Relaxed surfaces of Zr2Au3Al4 (Cmce)

Miller indices refer to the conventional cell with roughly a = 5.7 Å, b = 15.2 Å, c = 7.5 Å. A slab's termination, or an adsorbate's site, needn't be the most stable one. Unless it was free, the lattice is the bulk crystal's, which may come from another functional.

A (101) slab with CO added as an adsorbate (32 Al, 24 Au, 1 C, 1 O and 16 Zr atoms), relaxed in r2SCAN with the first 36 atoms held:
74
Lattice="9.3384 0 0 0 15.0917 0 0 0 22.6698" pbc="T T F"
Al 8.794 0.805 6.539
Al 4.125 14.287 6.539
Zr 5.898 1.628 6.603
Al 6.558 4.791 6.579
Al 1.614 4.958 6.551
Al 3.939 6.513 6.6
Al 8.608 8.579 6.6
Al 6.283 10.133 6.551
Al 1.889 10.301 6.579
Zr 1.229 13.463 6.603
Au 8.899 3.427 6.678
Au 4.106 3.916 6.667
Au 8.775 11.175 6.667
Au 4.23 11.664 6.678
Au 6.322 7.386 6.768
Au 1.652 7.706 6.768
Zr 2.274 1.392 7.333
Zr 6.943 13.7 7.333
Zr 8.705 6.086 8.282
Zr 4.035 9.006 8.282
Au 6.933 3.601 8.846
Au 2.264 11.491 8.846
Al 4.492 2.578 8.941
Au 2.3 3.95 8.947
Al 2.336 6.523 8.879
Al 7.006 8.568 8.879
Au 6.969 11.142 8.947
Al 9.161 12.513 8.941
Au 0.071 0.063 9.054
Al 7.083 1.01 9.133
Al 0.04 2.653 9.148
Al 4.709 12.439 9.148
Al 2.414 14.082 9.133
Au 4.74 15.028 9.054
Zr 5.26 6.083 9.356
Zr 0.591 9.009 9.356
Zr 2.368 1.468 10.807
Zr 7.04 13.639 10.813
Al 7.578 4.879 10.979
Al 0.602 6.506 10.972
Al 2.979 10.201 10.974
Al 5.277 8.556 11.098
Au 5.323 3.575 11.24
Al 3.127 4.941 11.243
Au 7.645 7.49 11.162
Au 2.904 7.606 11.171
Al 7.828 10.149 11.201
Au 0.713 11.509 11.217
Al 5.276 1.012 11.289
Al 0.616 14.074 11.287
Au 0.68 3.954 11.368
Au 5.388 11.152 11.36
Zr 8.243 1.422 11.874
Zr 3.567 13.638 11.885
Zr 5.353 6.134 12.852
Zr 0.758 9.091 12.927
Au 1.271 0.144 13.407
Au 8.15 11.547 13.405
Au 5.917 14.919 13.409
Au 3.504 3.677 13.506
Au 7.996 3.822 13.472
Al 8.15 6.307 13.49
Au 3.301 11.018 13.464
Al 3.625 1.044 13.558
Al 1.102 2.716 13.595
Al 3.77 8.469 13.566
Zr 6.779 9.018 13.646
Al 5.68 12.338 13.608
Al 1.296 12.566 13.646
Al 8.315 14.098 13.581
Al 5.893 2.515 13.673
Zr 1.804 6.083 13.655
C 0.358 7.397 14.331
O 8.694 8.331 14.473

A (101) slab with CO added as an adsorbate (32 Al, 24 Au, 1 C, 1 O and 16 Zr atoms), relaxed in r2SCAN with the first 36 atoms held:
74
Lattice="9.3384 0 0 0 15.0917 0 0 0 22.6698" pbc="T T F"
Al 8.794 0.805 6.539
Al 4.125 14.287 6.539
Zr 5.898 1.628 6.603
Al 6.558 4.791 6.579
Al 1.614 4.958 6.551
Al 3.939 6.513 6.6
Al 8.608 8.579 6.6
Al 6.283 10.133 6.551
Al 1.889 10.301 6.579
Zr 1.229 13.463 6.603
Au 8.899 3.427 6.678
Au 4.106 3.916 6.667
Au 8.775 11.175 6.667
Au 4.23 11.664 6.678
Au 6.322 7.386 6.768
Au 1.652 7.706 6.768
Zr 2.274 1.392 7.333
Zr 6.943 13.7 7.333
Zr 8.705 6.086 8.282
Zr 4.035 9.006 8.282
Au 6.933 3.601 8.846
Au 2.264 11.491 8.846
Al 4.492 2.578 8.941
Au 2.3 3.95 8.947
Al 2.336 6.523 8.879
Al 7.006 8.568 8.879
Au 6.969 11.142 8.947
Al 9.161 12.513 8.941
Au 0.071 0.063 9.054
Al 7.083 1.01 9.133
Al 0.04 2.653 9.148
Al 4.709 12.439 9.148
Al 2.414 14.082 9.133
Au 4.74 15.028 9.054
Zr 5.26 6.083 9.356
Zr 0.591 9.009 9.356
Zr 2.376 1.464 10.813
Zr 7.046 13.635 10.815
Al 7.6 4.898 11.029
Al 0.562 6.555 11.045
Al 5.239 8.603 11.023
Al 2.932 10.176 11.004
Au 2.943 7.572 11.127
Au 5.362 3.605 11.234
Al 3.144 4.927 11.221
Au 7.538 7.505 11.154
Al 7.836 10.158 11.211
Au 0.711 11.509 11.228
Al 5.305 1.029 11.287
Au 0.698 3.95 11.326
Au 5.376 11.166 11.339
Al 0.63 14.073 11.291
Zr 8.271 1.462 11.891
Zr 3.599 13.633 11.892
Zr 5.328 6.175 12.932
Zr 0.682 8.946 12.875
Au 1.315 0.153 13.405
Au 5.978 14.949 13.403
Au 3.545 3.622 13.494
Au 8.095 4.084 13.509
Al 8.293 6.677 13.548
Au 3.382 10.957 13.473
Au 8.229 11.472 13.45
Al 3.696 1.041 13.572
Al 6.038 2.564 13.628
Al 1.093 2.737 13.593
Zr 1.748 5.87 13.573
Al 3.451 8.349 13.603
Al 5.774 12.375 13.575
Al 1.358 12.521 13.635
Al 8.358 14.057 13.562
Zr 6.518 9.184 13.693
C 5.447 7.394 14.614
O 5.78 8.27 15.472

A (101) slab (32 Al, 24 Au and 16 Zr atoms), relaxed in r2SCAN with the first 36 atoms held:
72
Lattice="9.3384 0 0 0 15.0917 0 0 0 22.6698" pbc="T T F"
Al 8.794 0.805 6.539
Al 4.125 14.287 6.539
Zr 5.898 1.628 6.603
Al 6.558 4.791 6.579
Al 1.614 4.958 6.551
Al 3.939 6.513 6.6
Al 8.608 8.579 6.6
Al 6.283 10.133 6.551
Al 1.889 10.301 6.579
Zr 1.229 13.463 6.603
Au 8.899 3.427 6.678
Au 4.106 3.916 6.667
Au 8.775 11.175 6.667
Au 4.23 11.664 6.678
Au 6.322 7.386 6.768
Au 1.652 7.706 6.768
Zr 2.274 1.392 7.333
Zr 6.943 13.7 7.333
Zr 8.705 6.086 8.282
Zr 4.035 9.006 8.282
Au 6.933 3.601 8.846
Au 2.264 11.491 8.846
Al 4.492 2.578 8.941
Au 2.3 3.95 8.947
Al 2.336 6.523 8.879
Al 7.006 8.568 8.879
Au 6.969 11.142 8.947
Al 9.161 12.513 8.941
Au 0.071 0.063 9.054
Al 7.083 1.01 9.133
Al 0.04 2.653 9.148
Al 4.709 12.439 9.148
Al 2.414 14.082 9.133
Au 4.74 15.028 9.054
Zr 5.26 6.083 9.356
Zr 0.591 9.009 9.356
Zr 2.387 1.464 10.819
Zr 7.057 13.625 10.819
Al 7.6 4.893 11.025
Al 0.56 6.534 11.043
Al 5.229 8.556 11.043
Al 2.927 10.2 11.027
Au 7.574 7.484 11.115
Au 2.903 7.609 11.116
Au 5.341 3.595 11.226
Al 3.146 4.965 11.229
Al 7.813 10.125 11.23
Au 0.665 11.496 11.223
Al 5.308 1.021 11.29
Au 0.706 3.941 11.325
Au 5.372 11.148 11.324
Al 0.639 14.07 11.291
Zr 8.274 1.46 11.892
Zr 3.605 13.629 11.891
Zr 5.359 6.154 12.84
Zr 0.69 8.938 12.841
Au 1.318 0.156 13.406
Au 5.987 14.934 13.403
Au 3.538 3.631 13.504
Au 8.082 4.116 13.496
Au 3.412 10.971 13.498
Au 8.207 11.455 13.505
Al 3.702 1.036 13.567
Al 6.028 2.583 13.624
Al 1.091 2.748 13.588
Zr 1.756 5.924 13.571
Al 8.185 6.736 13.628
Al 3.516 8.352 13.633
Zr 6.425 9.165 13.571
Al 5.759 12.34 13.589
Al 1.359 12.505 13.621
Al 8.371 14.051 13.569

A (101) slab with H added as an adsorbate (32 Al, 24 Au, 1 H and 16 Zr atoms), relaxed in HSE06+D4 with the first 36 atoms held:
73
Lattice="9.3384 0 0 0 15.0917 0 0 0 22.6698" pbc="T T F"
Al 8.794 0.805 6.539
Al 4.125 14.287 6.539
Zr 5.898 1.628 6.603
Al 6.558 4.791 6.579
Al 1.614 4.958 6.551
Al 3.939 6.513 6.6
Al 8.608 8.579 6.6
Al 6.283 10.133 6.551
Al 1.889 10.301 6.579
Zr 1.229 13.463 6.603
Au 8.899 3.427 6.678
Au 4.106 3.916 6.667
Au 8.775 11.175 6.667
Au 4.23 11.664 6.678
Au 6.322 7.386 6.768
Au 1.652 7.706 6.768
Zr 2.274 1.392 7.333
Zr 6.943 13.7 7.333
Zr 8.705 6.086 8.282
Zr 4.035 9.006 8.282
Au 6.933 3.601 8.846
Au 2.264 11.491 8.846
Al 4.492 2.578 8.941
Au 2.3 3.95 8.947
Al 2.336 6.523 8.879
Al 7.006 8.568 8.879
Au 6.969 11.142 8.947
Al 9.161 12.513 8.941
Au 0.071 0.063 9.054
Al 7.083 1.01 9.133
Al 0.04 2.653 9.148
Al 4.709 12.439 9.148
Al 2.414 14.082 9.133
Au 4.74 15.028 9.054
Zr 5.26 6.083 9.356
Zr 0.591 9.009 9.356
Zr 2.381 1.463 10.792
Zr 7.056 13.628 10.801
Al 7.592 4.907 10.993
Al 0.567 6.543 11.011
Al 5.226 8.546 11.015
Al 2.914 10.178 10.989
Au 7.572 7.487 11.11
Au 2.909 7.604 11.08
Au 5.354 3.616 11.208
Al 3.154 4.966 11.193
Al 7.818 10.132 11.203
Au 0.672 11.49 11.204
Al 5.308 1.037 11.255
Au 0.699 3.968 11.281
Au 5.362 11.125 11.27
Al 0.642 14.065 11.256
Zr 8.28 1.461 11.849
Zr 3.608 13.645 11.858
Zr 5.364 6.197 12.82
Zr 0.674 8.91 12.807
Au 1.329 0.173 13.343
Au 5.997 14.926 13.339
Au 3.552 3.643 13.438
Au 8.09 4.112 13.444
Au 3.413 10.995 13.434
Au 8.205 11.464 13.444
Al 3.716 1.052 13.505
Al 1.099 2.759 13.516
Zr 1.799 5.937 13.514
Zr 6.439 9.141 13.518
Al 5.759 12.337 13.503
Al 8.389 14.061 13.502
Al 6.058 2.555 13.576
Al 8.285 6.708 13.552
Al 3.511 8.373 13.579
Al 1.375 12.538 13.578
H 6.5 7.215 14.169

A (101) slab with CO added as an adsorbate (32 Al, 24 Au, 1 C, 1 O and 16 Zr atoms), relaxed in HSE06+D4 with the first 36 atoms held:
74
Lattice="9.3384 0 0 0 15.0917 0 0 0 22.6698" pbc="T T F"
Al 8.794 0.805 6.539
Al 4.125 14.287 6.539
Zr 5.898 1.628 6.603
Al 6.558 4.791 6.579
Al 1.614 4.958 6.551
Al 3.939 6.513 6.6
Al 8.608 8.579 6.6
Al 6.283 10.133 6.551
Al 1.889 10.301 6.579
Zr 1.229 13.463 6.603
Au 8.899 3.427 6.678
Au 4.106 3.916 6.667
Au 8.775 11.175 6.667
Au 4.23 11.664 6.678
Au 6.322 7.386 6.768
Au 1.652 7.706 6.768
Zr 2.274 1.392 7.333
Zr 6.943 13.7 7.333
Zr 8.705 6.086 8.282
Zr 4.035 9.006 8.282
Au 6.933 3.601 8.846
Au 2.264 11.491 8.846
Al 4.492 2.578 8.941
Au 2.3 3.95 8.947
Al 2.336 6.523 8.879
Al 7.006 8.568 8.879
Au 6.969 11.142 8.947
Al 9.161 12.513 8.941
Au 0.071 0.063 9.054
Al 7.083 1.01 9.133
Al 0.04 2.653 9.148
Al 4.709 12.439 9.148
Al 2.414 14.082 9.133
Au 4.74 15.028 9.054
Zr 5.26 6.083 9.356
Zr 0.591 9.009 9.356
Zr 2.372 1.463 10.782
Zr 7.044 13.64 10.79
Al 7.576 4.893 10.938
Al 0.601 6.521 10.936
Al 2.98 10.186 10.93
Au 7.646 7.489 11.129
Au 2.903 7.604 11.146
Al 5.277 8.542 11.066
Au 5.334 3.582 11.215
Al 3.14 4.951 11.216
Al 7.837 10.139 11.176
Au 0.722 11.496 11.193
Al 5.281 1.016 11.254
Au 0.682 3.98 11.321
Au 5.39 11.129 11.314
Al 0.621 14.063 11.251
Zr 8.252 1.408 11.839
Zr 3.573 13.642 11.849
Zr 5.361 6.142 12.821
Zr 0.758 9.07 12.881
Au 1.284 0.149 13.346
Au 8.16 11.549 13.34
Au 5.929 14.904 13.35
Au 3.511 3.663 13.44
Au 7.998 3.814 13.401
Al 8.147 6.302 13.442
Au 3.301 11.009 13.4
Al 3.643 1.035 13.489
Al 1.106 2.717 13.517
Al 3.788 8.46 13.52
Al 5.681 12.325 13.536
Al 8.333 14.098 13.514
Al 5.907 2.496 13.623
Zr 1.804 6.074 13.606
Zr 6.802 9.005 13.6
Al 1.317 12.581 13.597
C 0.368 7.386 14.268
O 8.71 8.32 14.413
